Relaxed surfaces of ScNiBC (P4/nmm)

Miller indices refer to the conventional cell with roughly a = 3.4 Å, c = 7.5 Å. A slab's termination, or an adsorbate's site, needn't be the most stable one. Unless it was free, the lattice is the bulk crystal's, which may come from another functional.

A (111) slab (8 B, 8 C, 8 Ni and 8 Sc atoms), relaxed in r2SCAN:
32
Lattice="4.7686 0 0 2.3843 7.845 0 0 0 23.278" pbc="T T F"
B 4.769 0.044 7.652
C 4.769 1.46 7.893
Sc 2.384 1.351 7.997
Ni 3.598 6.43 8.225
Ni 5.939 6.43 8.225
C 2.384 3.497 8.545
Sc 4.769 3.529 8.649
B 2.384 4.916 8.939
B 4.769 7.181 9.653
C 2.384 0.729 10.201
Sc 4.769 0.653 10.191
Ni 3.577 5.657 10.483
Ni 5.96 5.657 10.483
C 4.769 2.798 10.829
Sc 2.384 2.844 10.887
B 4.769 4.216 11.299
B 2.384 6.402 11.979
C 2.384 7.82 12.449
Sc 4.769 7.773 12.391
Ni 3.576 4.96 12.795
Ni 5.962 4.96 12.795
C 2.384 2.044 13.077
Sc 4.769 2.119 13.087
B 2.384 3.436 13.625
B 4.769 5.702 14.339
Sc 2.384 7.088 14.63
C 4.769 7.121 14.733
Ni 3.555 4.187 15.053
Ni 5.983 4.187 15.053
Sc 2.384 1.421 15.281
C 4.769 1.313 15.385
B 4.769 2.728 15.626

A (111) slab with H added as an adsorbate (16 B, 16 C, 1 H, 16 Ni and 16 Sc atoms), relaxed in r2SCAN with the first 34 atoms held:
65
Lattice="2.3843 7.845 0 -9.5372 0 0 0 0 23.278" pbc="T T F"
B -4.769 0.044 6.402
B 0 0.044 6.402
C -4.769 1.46 6.643
C 0 1.46 6.643
Sc -7.153 1.351 6.747
Sc -2.384 1.351 6.747
Ni -5.939 6.43 6.975
Ni -3.598 6.43 6.975
Ni -1.17 6.43 6.975
Ni 1.17 6.43 6.975
C -7.153 3.497 7.295
C -2.384 3.497 7.295
Sc -4.769 3.529 7.399
Sc 0 3.529 7.399
B -7.153 4.916 7.689
B -2.384 4.916 7.689
B -4.769 7.181 8.403
B 0 7.181 8.403
Sc -4.769 0.653 8.941
Sc 0 0.653 8.941
C -7.153 0.729 8.951
C -2.384 0.729 8.951
Ni -5.96 5.657 9.233
Ni -3.577 5.657 9.233
Ni -1.191 5.657 9.233
Ni 1.191 5.657 9.233
Sc -7.153 2.844 9.637
C -4.769 2.798 9.579
Sc -2.384 2.844 9.637
C 0 2.798 9.579
B -4.769 4.216 10.049
B 0 4.216 10.049
B -7.153 6.402 10.729
B -2.384 6.402 10.729
Sc -4.769 7.768 11.142
Sc -0.001 7.764 11.133
C -7.151 7.818 11.205
C -2.386 7.819 11.203
Ni -3.572 4.96 11.537
Ni -1.198 4.958 11.537
Ni -5.958 4.958 11.552
Ni 1.189 4.957 11.552
C -2.385 2.034 11.824
Sc -4.77 2.119 11.835
Sc 0 2.117 11.836
C -7.153 2.053 11.855
B -7.154 3.472 12.325
B -2.386 3.425 12.363
B -4.764 5.697 13.087
B -0.006 5.69 13.088
Sc -7.152 7.08 13.383
Sc -2.386 7.085 13.378
C -4.771 7.115 13.494
C 0.001 7.109 13.49
Ni -5.969 4.175 13.832
Ni -3.547 4.192 13.791
Ni -1.224 4.189 13.791
Ni 1.2 4.173 13.833
Sc -7.154 1.411 14.041
Sc -2.384 1.41 14.023
C -4.776 1.31 14.143
C 0.006 1.308 14.142
B -4.7 2.722 14.372
B -0.07 2.72 14.372
H -7.153 3.756 14.866

A (111) slab with H added as an adsorbate (16 B, 16 C, 1 H, 16 Ni and 16 Sc atoms), relaxed in r2SCAN with the first 34 atoms held:
65
Lattice="2.3843 7.845 0 -9.5372 0 0 0 0 23.278" pbc="T T F"
B -4.769 0.044 6.402
B 0 0.044 6.402
C -4.769 1.46 6.643
C 0 1.46 6.643
Sc -7.153 1.351 6.747
Sc -2.384 1.351 6.747
Ni -5.939 6.43 6.975
Ni -3.598 6.43 6.975
Ni -1.17 6.43 6.975
Ni 1.17 6.43 6.975
C -7.153 3.497 7.295
C -2.384 3.497 7.295
Sc -4.769 3.529 7.399
Sc 0 3.529 7.399
B -7.153 4.916 7.689
B -2.384 4.916 7.689
B -4.769 7.181 8.403
B 0 7.181 8.403
Sc -4.769 0.653 8.941
Sc 0 0.653 8.941
C -7.153 0.729 8.951
C -2.384 0.729 8.951
Ni -5.96 5.657 9.233
Ni -3.577 5.657 9.233
Ni -1.191 5.657 9.233
Ni 1.191 5.657 9.233
Sc -7.153 2.844 9.637
C -4.769 2.798 9.579
Sc -2.384 2.844 9.637
C 0 2.798 9.579
B -4.769 4.216 10.049
B 0 4.216 10.049
B -7.153 6.402 10.729
B -2.384 6.402 10.729
Sc -0.001 7.774 11.129
C -7.148 7.821 11.205
Sc -4.769 7.77 11.153
C -2.389 7.821 11.205
Ni -5.963 4.966 11.546
Ni -3.575 4.967 11.547
Ni -1.194 4.958 11.539
Ni 1.192 4.959 11.538
C -7.154 2.037 11.831
C -2.385 2.039 11.825
Sc -4.764 2.119 11.833
Sc -0.006 2.121 11.829
B -7.161 3.445 12.356
B -2.38 3.435 12.364
B -4.768 5.62 13.076
B -0.003 5.699 13.08
Sc -7.208 7.087 13.364
Sc -2.33 7.088 13.366
C 0 7.123 13.481
C -4.769 7.062 13.588
Ni -5.989 4.164 13.802
Ni -3.554 4.162 13.803
Ni -1.214 4.181 13.796
Ni 1.21 4.181 13.795
Sc -2.384 1.427 14.029
Sc -7.157 1.469 13.998
C -4.774 1.306 14.137
C 0.002 1.305 14.136
B -4.776 2.723 14.394
B 0 2.724 14.372
H -4.763 7.147 14.704

A (111) slab with CO added as an adsorbate (16 B, 17 C, 16 Ni, 1 O and 16 Sc atoms), relaxed in r2SCAN with the first 34 atoms held:
66
Lattice="2.3843 7.845 0 -9.5372 0 0 0 0 23.278" pbc="T T F"
B -4.769 0.044 6.402
B 0 0.044 6.402
C -4.769 1.46 6.643
C 0 1.46 6.643
Sc -7.153 1.351 6.747
Sc -2.384 1.351 6.747
Ni -5.939 6.43 6.975
Ni -3.598 6.43 6.975
Ni -1.17 6.43 6.975
Ni 1.17 6.43 6.975
C -7.153 3.497 7.295
C -2.384 3.497 7.295
Sc -4.769 3.529 7.399
Sc 0 3.529 7.399
B -7.153 4.916 7.689
B -2.384 4.916 7.689
B -4.769 7.181 8.403
B 0 7.181 8.403
Sc -4.769 0.653 8.941
Sc 0 0.653 8.941
C -7.153 0.729 8.951
C -2.384 0.729 8.951
Ni -5.96 5.657 9.233
Ni -3.577 5.657 9.233
Ni -1.191 5.657 9.233
Ni 1.191 5.657 9.233
Sc -7.153 2.844 9.637
C -4.769 2.798 9.579
Sc -2.384 2.844 9.637
C 0 2.798 9.579
B -4.769 4.216 10.049
B 0 4.216 10.049
B -7.153 6.402 10.729
B -2.384 6.402 10.729
Sc -4.771 7.763 11.132
Sc 0.002 7.765 11.141
C -7.155 7.822 11.195
C -2.382 7.817 11.202
Ni -5.967 4.958 11.536
Ni 1.197 4.961 11.536
Ni -3.582 4.952 11.557
Ni -1.187 4.954 11.558
C -7.153 2.03 11.816
Sc -4.774 2.114 11.832
Sc 0.004 2.117 11.831
C -2.385 2.054 11.86
B -2.384 3.478 12.292
B -7.155 3.417 12.361
B -4.791 5.703 13.082
B 0.022 5.71 13.083
Sc -7.152 7.076 13.372
Sc -2.385 7.073 13.383
C -4.768 7.121 13.475
C -0.001 7.128 13.476
Ni -5.982 4.173 13.784
Ni 1.213 4.177 13.785
Ni -3.573 4.188 13.867
Ni -1.194 4.191 13.868
Sc -7.154 1.409 14.024
Sc -2.386 1.394 14.039
C -4.763 1.296 14.144
C -0.009 1.298 14.142
B -4.826 2.704 14.388
B 0.059 2.706 14.387
C -2.382 4.281 15.29
O -2.386 4.524 16.438

A (111) slab (16 B, 16 C, 16 Ni and 16 Sc atoms), relaxed in HSE06+D4 with the first 34 atoms held:
64
Lattice="2.3843 7.845 0 -9.5372 0 0 0 0 23.278" pbc="T T F"
B -4.769 0.044 6.402
B 0 0.044 6.402
C -4.769 1.46 6.643
C 0 1.46 6.643
Sc -7.153 1.351 6.747
Sc -2.384 1.351 6.747
Ni -5.939 6.43 6.975
Ni -3.598 6.43 6.975
Ni -1.17 6.43 6.975
Ni 1.17 6.43 6.975
C -7.153 3.497 7.295
C -2.384 3.497 7.295
Sc -4.769 3.529 7.399
Sc 0 3.529 7.399
B -7.153 4.916 7.689
B -2.384 4.916 7.689
B -4.769 7.181 8.403
B 0 7.181 8.403
Sc -4.769 0.653 8.941
Sc 0 0.653 8.941
C -7.153 0.729 8.951
C -2.384 0.729 8.951
Ni -5.96 5.657 9.233
Ni -3.577 5.657 9.233
Ni -1.191 5.657 9.233
Ni 1.191 5.657 9.233
Sc -7.153 2.844 9.637
C -4.769 2.798 9.579
Sc -2.384 2.844 9.637
C 0 2.798 9.579
B -4.769 4.216 10.049
B 0 4.216 10.049
B -7.153 6.402 10.729
B -2.384 6.402 10.729
Sc -4.768 7.77 11.104
Sc 0 7.77 11.104
C -7.153 7.815 11.17
C -2.384 7.815 11.17
Ni -5.967 4.951 11.524
Ni -3.571 4.951 11.524
Ni -1.199 4.951 11.524
Ni 1.198 4.951 11.524
C -7.153 2.051 11.795
Sc -4.769 2.113 11.805
C -2.385 2.051 11.795
Sc 0 2.113 11.805
B -7.153 3.422 12.381
B -2.385 3.422 12.381
B -4.769 5.667 13.055
B 0 5.667 13.055
Sc -7.153 7.081 13.321
Sc -2.384 7.081 13.321
C -4.768 7.087 13.421
C 0.001 7.087 13.421
Ni -5.983 4.172 13.785
Ni -3.556 4.172 13.785
Ni -1.214 4.172 13.785
Ni 1.213 4.172 13.785
Sc -7.153 1.387 13.972
Sc -2.385 1.387 13.972
C -4.768 1.299 14.068
C 0 1.299 14.068
B -4.771 2.708 14.316
B -0.002 2.708 14.316

A (111) slab with H added as an adsorbate (16 B, 16 C, 1 H, 16 Ni and 16 Sc atoms), relaxed in HSE06+D4 with the first 34 atoms held:
65
Lattice="2.3843 7.845 0 -9.5372 0 0 0 0 23.278" pbc="T T F"
B -4.769 0.044 6.402
B 0 0.044 6.402
C -4.769 1.46 6.643
C 0 1.46 6.643
Sc -7.153 1.351 6.747
Sc -2.384 1.351 6.747
Ni -5.939 6.43 6.975
Ni -3.598 6.43 6.975
Ni -1.17 6.43 6.975
Ni 1.17 6.43 6.975
C -7.153 3.497 7.295
C -2.384 3.497 7.295
Sc -4.769 3.529 7.399
Sc 0 3.529 7.399
B -7.153 4.916 7.689
B -2.384 4.916 7.689
B -4.769 7.181 8.403
B 0 7.181 8.403
Sc -4.769 0.653 8.941
Sc 0 0.653 8.941
C -7.153 0.729 8.951
C -2.384 0.729 8.951
Ni -5.96 5.657 9.233
Ni -3.577 5.657 9.233
Ni -1.191 5.657 9.233
Ni 1.191 5.657 9.233
Sc -7.153 2.844 9.637
C -4.769 2.798 9.579
Sc -2.384 2.844 9.637
C 0 2.798 9.579
B -4.769 4.216 10.049
B 0 4.216 10.049
B -7.153 6.402 10.729
B -2.384 6.402 10.729
Sc -4.767 7.767 11.102
Sc -0.001 7.761 11.095
C -7.15 7.815 11.173
C -2.387 7.815 11.172
Ni -1.204 4.948 11.519
Ni -5.961 4.952 11.533
Ni -3.566 4.95 11.518
Ni 1.192 4.952 11.533
C -2.385 2.037 11.791
C -7.153 2.064 11.822
Sc -4.768 2.116 11.801
Sc -0.001 2.114 11.801
B -7.154 3.473 12.307
B -2.385 3.401 12.375
B -4.764 5.661 13.072
B -0.006 5.653 13.073
Sc -7.149 7.072 13.322
Sc -2.387 7.079 13.318
C -4.77 7.086 13.425
C 0.003 7.078 13.42
Ni -5.973 4.147 13.806
Ni 1.203 4.143 13.807
Ni -3.547 4.18 13.772
Ni -1.223 4.176 13.773
Sc -7.154 1.386 13.973
Sc -2.384 1.376 13.964
C -4.776 1.299 14.075
C 0.006 1.296 14.074
B -4.688 2.702 14.317
B -0.083 2.698 14.318
H -7.152 3.573 14.775

A (111) slab with CO added as an adsorbate (16 B, 17 C, 16 Ni, 1 O and 16 Sc atoms), relaxed in HSE06+D4 with the first 34 atoms held:
66
Lattice="2.3843 7.845 0 -9.5372 0 0 0 0 23.278" pbc="T T F"
B -4.769 0.044 6.402
B 0 0.044 6.402
C -4.769 1.46 6.643
C 0 1.46 6.643
Sc -7.153 1.351 6.747
Sc -2.384 1.351 6.747
Ni -5.939 6.43 6.975
Ni -3.598 6.43 6.975
Ni -1.17 6.43 6.975
Ni 1.17 6.43 6.975
C -7.153 3.497 7.295
C -2.384 3.497 7.295
Sc -4.769 3.529 7.399
Sc 0 3.529 7.399
B -7.153 4.916 7.689
B -2.384 4.916 7.689
B -4.769 7.181 8.403
B 0 7.181 8.403
Sc -4.769 0.653 8.941
Sc 0 0.653 8.941
C -7.153 0.729 8.951
C -2.384 0.729 8.951
Ni -5.96 5.657 9.233
Ni -3.577 5.657 9.233
Ni -1.191 5.657 9.233
Ni 1.191 5.657 9.233
Sc -7.153 2.844 9.637
C -4.769 2.798 9.579
Sc -2.384 2.844 9.637
C 0 2.798 9.579
B -4.769 4.216 10.049
B 0 4.216 10.049
B -7.153 6.402 10.729
B -2.384 6.402 10.729
Sc -4.766 7.764 11.101
Sc -0.002 7.76 11.094
C -7.151 7.815 11.166
C -2.387 7.821 11.159
Ni -5.955 4.949 11.535
Ni -3.564 4.948 11.515
Ni -1.206 4.945 11.515
Ni 1.188 4.946 11.535
C -2.385 2.029 11.781
C -7.154 2.067 11.83
Sc -4.762 2.116 11.799
Sc -0.008 2.112 11.801
B -7.148 3.489 12.255
B -2.385 3.388 12.372
B -4.733 5.668 13.06
B -0.033 5.659 13.057
Sc -7.15 7.056 13.32
Sc -2.386 7.065 13.307
C -4.774 7.093 13.402
C 0.005 7.082 13.403
Ni -5.965 4.148 13.827
Ni -1.203 4.145 13.759
Ni 1.203 4.144 13.829
Ni -3.561 4.15 13.76
Sc -7.155 1.363 13.968
Sc -2.384 1.369 13.964
C -4.78 1.281 14.074
C 0.011 1.275 14.075
B -4.687 2.677 14.348
B -0.077 2.671 14.348
C -7.148 4.088 15.248
O -7.149 4.262 16.399
